Relaxed structures from a DFT study of these cases:
- Mo(CO)6 adsorbed on a full inhibitor layer of methanethiol (bound by MeSH → CH3S* + ½ H2; 7.8 per nm²) on bare Mo(110)
- the reaction Mo(CO)6 → Mo(CO)5* + CO* at a full inhibitor layer of methanethiol (bound by MeSH → CH3S* + ½ H2; 7.8 per nm²) on bare Mo(110)
- the reaction [CH3S]* + Mo(CO)6 → [CH3S]Mo(CO)5* + CO at a full inhibitor layer of methanethiol (bound by MeSH → CH3S* + ½ H2; 7.8 per nm²) on bare Mo(110)
- Mo(CO)6 adsorbed on a full inhibitor layer of methanethiol (bound by MeSH → CH3S* + ½ H2; 7.8 per nm²), less one molecule per cell, on bare Mo(110)
- the reaction [CH3S]* + Mo(CO)6 → [CH3S]Mo(CO)5* + CO at a full inhibitor layer of methanethiol (bound by MeSH → CH3S* + ½ H2; 7.8 per nm²), less one molecule per cell, on bare Mo(110)
- the reaction Mo(CO)6 → Mo(CO)5* + CO* at a full inhibitor layer of methanethiol (bound by MeSH → CH3S* + ½ H2; 7.8 per nm²), less one molecule per cell, on bare Mo(110)

They can include metastable forms and reference structures, such as a clean host or a free molecule. Learned potentials proposed many of the starting structures, and made any amorphous part.

A slab (C17H33Mo89O6S11), relaxed in r2SCAN+rVV10 with the first 44 atoms held:
156
Lattice="12.9631 0 0 -6.1003 11.8623 0 0 0 30" pbc="T T F"
Mo 6.482 0 6
Mo 9.15 0.539 6
Mo 11.819 1.078 6
Mo 1.525 1.618 6
Mo 4.194 2.157 6
Mo 6.863 2.696 6
Mo 9.532 3.235 6
Mo -0.762 3.774 6
Mo 1.906 4.314 6
Mo 4.575 4.853 6
Mo 7.244 5.392 6
Mo -3.05 5.931 6
Mo -0.381 6.47 6
Mo 2.288 7.01 6
Mo 4.957 7.549 6
Mo 7.625 8.088 6
Mo -2.669 8.627 6
Mo 0 9.166 6
Mo 2.669 9.706 6
Mo 5.338 10.245 6
Mo -4.957 10.784 6
Mo -2.288 11.323 6
Mo 0 0 8.223
Mo 2.669 0.539 8.223
Mo 5.338 1.078 8.223
Mo 8.007 1.618 8.223
Mo 10.676 2.157 8.223
Mo 0.381 2.696 8.223
Mo 3.05 3.235 8.223
Mo 5.719 3.774 8.223
Mo 8.388 4.314 8.223
Mo -1.906 4.853 8.223
Mo 0.763 5.392 8.223
Mo 3.431 5.931 8.223
Mo 6.1 6.47 8.223
Mo 8.769 7.01 8.223
Mo -1.525 7.549 8.223
Mo 1.144 8.088 8.223
Mo 3.813 8.627 8.223
Mo 6.482 9.166 8.223
Mo -3.813 9.706 8.223
Mo -1.144 10.245 8.223
Mo 1.525 10.784 8.223
Mo 4.194 11.323 8.223
Mo 11.792 1.107 10.41
Mo 9.532 3.244 10.424
Mo 4.63 4.82 10.4
Mo 7.261 5.396 10.396
Mo -3.055 5.968 10.443
Mo 2.318 7.008 10.418
Mo -2.668 8.595 10.435
Mo -0.018 9.203 10.398
Mo -4.977 10.774 10.407
Mo -2.312 11.367 10.421
Mo 6.497 0.012 10.485
Mo 9.113 0.495 10.502
Mo 1.48 1.606 10.468
Mo 4.167 2.134 10.465
Mo 6.878 2.652 10.473
Mo -0.742 3.792 10.463
Mo 1.921 4.325 10.503
Mo -0.376 6.476 10.489
Mo 4.969 7.545 10.482
Mo 7.595 8.085 10.466
Mo 2.667 9.669 10.516
Mo 5.328 10.249 10.489
Mo 5.761 3.777 12.538
Mo -3.809 9.681 12.489
Mo -1.24 10.245 12.49
Mo 10.644 2.125 12.552
Mo 3.015 3.144 12.581
Mo 8.429 4.328 12.577
Mo -1.822 4.818 12.61
Mo 0.939 5.471 12.649
Mo 6.192 6.473 12.62
Mo 0.937 8.16 12.58
Mo 4.223 11.349 12.612
Mo 12.905 0.052 12.685
Mo 2.611 0.48 12.679
Mo 0.353 2.719 12.724
Mo 3.712 5.779 12.654
Mo 8.859 6.916 12.693
Mo 3.769 8.599 12.693
Mo 6.525 9.118 12.749
Mo 5.26 1.033 12.799
Mo 8.077 1.735 12.758
Mo -1.584 7.574 12.786
Mo 1.451 10.768 12.995
C -0.51 4.452 13.998
S 2.337 7.014 14.089
S -5.07 10.613 14.318
S 4.278 4.234 14.388
S -0.123 9.316 14.384
S 6.925 0.638 14.485
S 12.032 1.407 14.495
O 0.637 4.213 14.513
S 3.316 10.211 14.502
S 3.693 1.169 14.73
S 8.762 3.317 14.691
S 6.745 7.554 14.699
S -2.741 6.842 14.936
H -3.481 9.1 15.225
H 6.475 3.311 15.507
H 4.53 7.885 15.637
H -2.359 10.743 15.565
H 7.27 4.88 15.733
H 1.076 1.628 15.836
C 7.392 3.8 15.822
C 2.122 6.85 15.878
C -3.197 8.313 15.913
C 0.019 1.816 16.027
H 1.07 6.648 16.05
C 5.46 7.47 16.014
C -2.252 11.728 16.008
C 7.417 10.563 16.093
H -0.142 2.869 16.222
C 3.926 3.989 16.18
H 2.72 6.017 16.22
C 0.054 9.153 16.207
C 3.757 10.699 16.223
H 6.421 10.986 16.156
H 4.022 11.756 16.23
C 7.159 0.758 16.291
H 2.848 3.905 16.309
H 5.329 6.429 16.297
H 2.438 7.769 16.366
H 7.421 9.519 16.39
H 8.156 1.155 16.47
H 4.401 3.055 16.469
H -0.258 8.153 16.495
H -2.366 8.637 16.528
H 1.096 9.322 16.462
H 4.602 10.085 16.528
H -1.28 11.83 16.482
H -4.039 8.053 16.55
H 6.408 1.428 16.701
H -0.583 9.892 16.686
H -4.842 11.137 16.687
H 0.953 11.628 16.72
H 3.084 0.043 16.764
H 7.649 3.529 16.848
H 4.338 4.813 16.76
H -0.365 1.22 16.853
H 5.816 8.027 16.882
H 2.916 10.512 16.888
C 10.335 3.426 17.232
O 10.183 2.298 17.4
C -0.24 4.978 17.54
Mo -2.226 5.42 17.527
O 0.854 4.703 17.767
C 8.768 5.886 17.845
O 7.701 6.17 18.155
C -1.733 7.195 18.372
O -1.444 8.101 19.02
C -2.169 4.814 19.365
O -2.143 4.45 20.46
